Relaxed structures: P63/mmc Re(10-10) on Pnma GdAlO3(110)

4 cells of Re(10-10) on 1 of GdAlO3(110), with [1-21-3] along [001]; the film is strained by +1.7% and −4.8% in the plane and +1.2% along its normal. The learned potential PET-MAD placed the film on the substrate, for up to three pairs of terminations. DFT then relaxed up to 6 Å on each side of the interface, with the rest of the substrate held and the rest of the film rigid, and the same atoms of each slab alone.

The interface (Al18Gd18O54Re40), relaxed in r2SCAN+rVV10:
130
Lattice="5.2143 0 0 0 9.0917 0 0 0 44.8" pbc="T T F"
O 2.391 8.604 6.661
Gd 2.767 1.612 6.884
O 4.97 1.577 7.061
O 3.52 3.736 7.275
Al 5.059 3.148 8.057
Al 2.582 7.735 8.111
O 1.564 2.241 8.667
Gd 0.101 0.332 8.888
O 0.46 4.661 8.863
O 3.606 6.56 8.935
O 1.079 7.408 9.009
O 3.093 0.092 9.126
Gd 2.656 4.477 9.141
O 4.163 2.474 9.499
Al 5.199 6.157 9.918
Al 2.625 1.638 10.159
O 1.114 0.729 10.829
Gd 2.553 7.779 11.025
O 2.176 3.189 11.096
O 4.111 5.033 11.085
O 1.485 5.794 11.145
O 4.778 7.616 11.212
Gd 5.177 3.042 11.397
O 3.688 0.993 11.553
Al 5.198 0.088 12.221
Al 2.608 4.659 12.188
O 1.489 8.292 12.961
Gd 0.05 6.279 13.114
O 0.397 1.655 13.223
O 3.725 3.526 13.27
O 1.118 4.235 13.309
O 3.004 6.106 13.356
Gd 2.657 1.483 13.465
O 4.096 8.561 13.618
Al 0 3.115 14.364
Al 2.607 7.661 14.364
O 1.118 6.76 15.11
Gd 2.558 4.747 15.263
O 2.21 0.123 15.372
O 4.096 1.994 15.419
O 1.489 2.703 15.458
O 4.817 4.574 15.505
Gd 5.165 9.042 15.614
O 3.725 7.029 15.767
Al 2.607 1.583 16.513
Al 0 6.128 16.513
O 1.489 5.228 17.259
Gd 0.05 3.215 17.412
O 0.397 7.683 17.521
O 3.725 0.462 17.567
O 1.118 1.171 17.607
O 3.004 3.042 17.654
Gd 2.657 7.51 17.762
O 4.096 5.497 17.916
Al 0 0.051 18.662
Al 2.607 4.596 18.662
O 1.118 3.696 19.408
Gd 2.558 1.682 19.561
O 2.21 6.151 19.669
O 4.096 8.022 19.716
O 4.817 1.51 19.803
O 1.489 8.73 19.756
Gd 5.165 5.978 19.911
O 3.725 3.964 20.064
Al 5.213 3.077 20.809
Al 2.614 7.605 20.802
O 1.483 2.188 21.557
Gd 0.048 0.11 21.689
O 0.39 4.612 21.859
O 3.751 6.519 21.86
O 1.148 7.183 21.919
O 3.006 9.088 21.884
Gd 2.653 4.496 22.092
O 4.074 2.457 22.22
Al 2.617 1.522 22.874
Al 0.034 6.094 23.075
O 1.189 0.643 23.641
Gd 2.6 7.682 23.828
O 4.06 5.007 23.968
O 2.183 3.07 24.084
O 1.573 5.628 24.057
O 4.834 7.603 24.054
Gd 5.134 3.011 24.152
O 3.763 0.812 24.263
Al 0.099 9.073 24.921
Al 2.736 4.738 25.195
O 1.584 8.388 25.82
Gd 2.514 1.567 25.949
O 0.27 1.481 25.964
O 3.817 3.447 25.973
Re 1.597 8.063 27.775
Re 4.2 3.656 27.911
Re 2.567 5.732 27.921
Re 5.18 1.17 27.984
Re 1.442 3.545 28.725
Re 0.093 5.851 28.732
Re 4.022 8.053 28.688
Re 2.733 1.266 28.823
Re 0.77 0.082 30.252
Re 4.694 2.395 30.287
Re 3.416 4.668 30.301
Re 2.085 6.934 30.369
Re 3.409 0.12 31.116
Re 0.819 4.672 31.092
Re 2.059 2.38 31.191
Re 4.679 6.922 31.169
Re 0.129 1.249 32.715
Re 4.042 3.528 32.715
Re 2.731 5.794 32.748
Re 1.429 8.075 32.728
Re 2.737 1.255 33.563
Re 1.433 3.528 33.563
Re 0.13 5.801 33.563
Re 4.04 8.074 33.563
Re 0.778 0.116 35.173
Re 4.689 2.389 35.173
Re 3.385 4.662 35.173
Re 2.082 6.935 35.173
Re 3.388 0.117 35.993
Re 2.085 2.39 35.993
Re 0.781 4.663 35.993
Re 4.692 6.936 35.993
Re 0.13 1.249 37.592
Re 4.041 3.522 37.592
Re 2.737 5.795 37.592
Re 1.434 8.068 37.592
Re 2.732 1.254 38.275
Re 1.428 3.527 38.275
Re 0.125 5.8 38.275
Re 4.035 8.073 38.275

The strained slab of P63/mmc Re(10-10) alone (Re40), relaxed in r2SCAN+rVV10:
40
Lattice="5.2143 0 0 0 9.0917 0 0 0 24" pbc="T T F"
Re 0.119 1.282 6.844
Re 4.03 3.555 6.844
Re 2.726 5.828 6.844
Re 1.422 8.101 6.844
Re 2.726 1.282 7.556
Re 1.423 3.555 7.556
Re 0.119 5.828 7.556
Re 4.03 8.101 7.556
Re 0.77 0.146 9.127
Re 4.681 2.419 9.127
Re 3.377 4.692 9.127
Re 2.073 6.965 9.127
Re 3.378 0.146 9.979
Re 2.074 2.419 9.979
Re 0.771 4.692 9.979
Re 4.681 6.965 9.979
Re 0.118 1.282 11.575
Re 4.029 3.555 11.575
Re 2.725 5.828 11.575
Re 1.422 8.101 11.575
Re 2.727 1.283 12.403
Re 1.423 3.556 12.403
Re 0.119 5.829 12.403
Re 4.03 8.102 12.403
Re 0.768 0.144 14.013
Re 4.679 2.417 14.013
Re 3.375 4.69 14.013
Re 2.071 6.963 14.013
Re 3.378 0.145 14.833
Re 2.075 2.418 14.833
Re 0.771 4.691 14.833
Re 4.682 6.964 14.833
Re 0.12 1.277 16.432
Re 4.031 3.55 16.432
Re 2.727 5.823 16.432
Re 1.424 8.096 16.432
Re 2.722 1.282 17.115
Re 1.418 3.555 17.115
Re 0.115 5.828 17.115
Re 4.025 8.101 17.115

The interface (Al18Gd18O54Re40), relaxed in r2SCAN+rVV10:
130
Lattice="5.2143 0 0 0 9.0917 0 0 0 44.8" pbc="T T F"
O 2.155 6.427 6.83
Gd 0.057 6.229 7.048
O 4.229 4.187 7.067
O 4.351 8.203 7.057
Al 2.818 7.651 7.923
Al 0.044 3.306 8.139
O 1.366 2.19 8.398
Gd 5.204 0.268 8.735
Gd 2.799 4.566 8.937
O 0.622 4.808 8.912
O 2.982 0.072 9.038
O 3.769 6.531 9.014
O 1.116 7.435 8.999
O 4.079 2.549 9.254
Al 2.533 1.658 9.934
Al 0.063 6.21 10.072
O 1.054 0.776 10.736
O 2.144 3.249 10.892
Gd 2.538 7.871 10.921
O 4.166 5 11.06
O 1.521 5.873 11.167
O 4.769 7.635 11.202
Gd 5.143 2.981 11.332
O 3.665 1.038 11.43
Al 2.607 4.671 12.107
Al 5.194 0.097 12.156
O 1.489 8.292 12.899
Gd 0.05 6.279 13.052
O 0.397 1.655 13.16
O 3.725 3.526 13.207
O 1.118 4.235 13.247
O 3.004 6.106 13.294
Gd 2.657 1.483 13.402
O 4.096 8.561 13.556
Al 0 3.115 14.301
Al 2.607 7.661 14.301
O 1.118 6.76 15.047
Gd 2.558 4.747 15.2
O 2.21 0.123 15.309
O 4.096 1.994 15.356
O 1.489 2.703 15.396
O 4.817 4.574 15.442
Gd 5.165 9.042 15.551
O 3.725 7.029 15.704
Al 2.607 1.583 16.45
Al 0 6.128 16.45
O 1.489 5.228 17.196
Gd 0.05 3.215 17.349
O 3.725 0.462 17.505
O 1.118 1.171 17.544
O 0.397 7.683 17.458
O 3.004 3.042 17.591
Gd 2.657 7.51 17.7
O 4.096 5.497 17.853
Al 0 0.051 18.599
Al 2.607 4.596 18.599
O 1.118 3.696 19.345
Gd 2.558 1.682 19.498
O 2.21 6.151 19.607
O 4.817 1.51 19.74
O 4.096 8.022 19.654
O 1.489 8.73 19.693
Gd 5.165 5.978 19.849
O 3.725 3.964 20.002
Al 0.011 3.066 20.758
Al 2.601 7.609 20.754
O 1.521 2.171 21.513
Gd 0.056 0.187 21.654
O 0.403 4.633 21.702
O 3.7 6.462 21.831
O 1.091 7.225 21.838
O 3.003 9.064 21.903
Gd 2.663 4.389 21.991
O 4.144 2.424 22.188
Al 0.006 6.046 22.834
Al 2.668 1.519 22.973
O 1.156 0.655 23.7
Gd 2.566 7.714 23.814
O 2.259 3.075 23.93
O 1.516 5.627 23.866
O 4.163 4.825 23.986
O 4.793 7.517 24.032
O 3.82 0.833 24.298
Gd 5.203 2.798 24.299
Al 2.542 4.534 24.981
Al 0.027 9.081 24.982
Gd 0.121 6.082 25.75
O 1.336 8.069 25.747
O 2.991 6.084 25.849
O 1.031 4.044 26.047
Re 0.16 1.417 27.64
Re 4.447 3.739 27.704
Re 1.697 8.371 27.678
Re 2.992 6.079 27.825
Re 1.753 3.824 28.393
Re 2.858 1.534 28.487
Re 4.24 8.374 28.522
Re 0.385 6.128 28.668
Re 1.034 0.398 30.097
Re 4.898 2.641 30.051
Re 3.602 4.91 30.089
Re 2.338 7.226 30.143
Re 3.645 0.409 30.905
Re 2.299 2.659 30.914
Re 1.034 4.913 30.917
Re 4.935 7.21 30.971
Re 0.363 1.522 32.523
Re 4.273 3.79 32.502
Re 2.959 6.057 32.519
Re 1.674 8.353 32.52
Re 2.972 1.526 33.351
Re 1.668 3.799 33.351
Re 0.365 6.072 33.351
Re 4.275 8.345 33.351
Re 1.013 0.387 34.96
Re 4.924 2.66 34.96
Re 3.62 4.933 34.96
Re 2.317 7.205 34.96
Re 3.624 0.388 35.78
Re 2.32 2.661 35.78
Re 1.016 4.934 35.78
Re 4.927 7.207 35.78
Re 0.365 1.52 37.379
Re 4.276 3.793 37.379
Re 2.973 6.066 37.379
Re 1.669 8.339 37.379
Re 2.967 1.525 38.062
Re 1.664 3.798 38.062
Re 0.36 6.071 38.062
Re 4.271 8.344 38.062
